Relaxed crystal structures

La2Sn2O7 (Fd-3m), relaxed in HSE06:
{"group": "Fd-3m", "origin": 2, "cell": {"a": 10.7}, "sites": [["La", "16c", 0, 0, 0], ["Sn", "16d", 0.5, 0.5, 0.5], ["O", "8a", 0.125, 0.125, 0.125], ["O", "48f", 0.4202, 0.125, 0.125]]}

LaMoO4 (C2/c), relaxed in HSE06:
{"group": "C2/c", "cell": {"a": 7.196, "b": 11.555, "c": 5.135, "beta": 129.84}, "sites": [["La", "4e", 0, 0.1331, 0.25], ["Mo", "4e", 0, 0.5969, 0.25], ["O", "8f", 0.1369, 0.2999, 0.6436], ["O", "8f", 0.2317, 0.4651, 0.1834]]}

LaMoO4 (P21/c), relaxed in HSE06:
{"group": "P2_1/n", "cell": {"a": 7.032, "b": 11.362, "c": 4.923, "beta": 125.82}, "sites": [["La", "4e", 0.0235, 0.1381, 0.2141], ["Mo", "4e", 0.9707, 0.5785, 0.2724], ["O", "4e", 0.2543, 0.5382, 0.7207], ["O", "4e", 0.2166, 0.4646, 0.1915], ["O", "4e", 0.122, 0.6954, 0.1736], ["O", "4e", 0.8545, 0.69, 0.3828]]}

La6WO12 (R-3), relaxed in HSE06:
{"group": "R-3", "cell": {"a": 10.28, "c": 9.915}, "sites": [["La", "18f", 0.0472, 0.7915, 0.6481], ["W", "3a", 0, 0, 0], ["O", "18f", 0.0371, 0.8093, 0.4046], ["O", "18f", 0.0389, 0.8646, 0.8939]]}

La2ZnO4 (Pnma), relaxed in HSE06:
{"group": "Pnma", "cell": {"a": 11.359, "b": 3.822, "c": 11.115}, "sites": [["La", "4c", 0.0991, 0.25, 0.1969], ["La", "4c", 0.1129, 0.25, 0.5931], ["Zn", "4c", 0.1866, 0.25, 0.8846], ["O", "4c", 0.0172, 0.25, 0.3943], ["O", "4c", 0.0312, 0.25, 0.825], ["O", "4c", 0.2512, 0.25, 0.0371], ["O", "4c", 0.2773, 0.25, 0.7415]]}

La2ZnO4 (Cmce), relaxed in HSE06:
{"group": "Cmce", "cell": {"a": 5.505, "b": 12.516, "c": 5.698}, "sites": [["La", "8f", 0, 0.3622, 0.0158], ["Zn", "4a", 0, 0, 0], ["O", "8e", 0.25, 0.0184, 0.25], ["O", "8f", 0, 0.1829, 0.9264]]}

La2ZnO4 (P42/ncm), relaxed in HSE06:
{"group": "P4_2/ncm", "origin": 2, "cell": {"a": 5.616, "c": 12.482}, "sites": [["La", "8i", 0.9851, 0.9851, 0.3623], ["Zn", "4d", 0, 0, 0], ["O", "4e", 0.25, 0.25, 0.9734], ["O", "4a", 0.75, 0.25, 0], ["O", "8i", 0.0544, 0.0544, 0.1829]]}

La2SiO5 (P21/c), relaxed in HSE06:
{"group": "P2_1/c", "cell": {"a": 9.284, "b": 7.688, "c": 6.978, "beta": 109.17}, "sites": [["La", "4e", 0.0089, 0.1264, 0.2308], ["La", "4e", 0.3895, 0.1604, 0.0959], ["Si", "4e", 0.2997, 0.5712, 0.0424], ["O", "4e", 0.1103, 0.1267, 0.9518], ["O", "4e", 0.1221, 0.6301, 0.9958], ["O", "4e", 0.2881, 0.0774, 0.3682], ["O", "4e", 0.3689, 0.0374, 0.7553], ["O", "4e", 0.412, 0.7311, 0.0492]]}
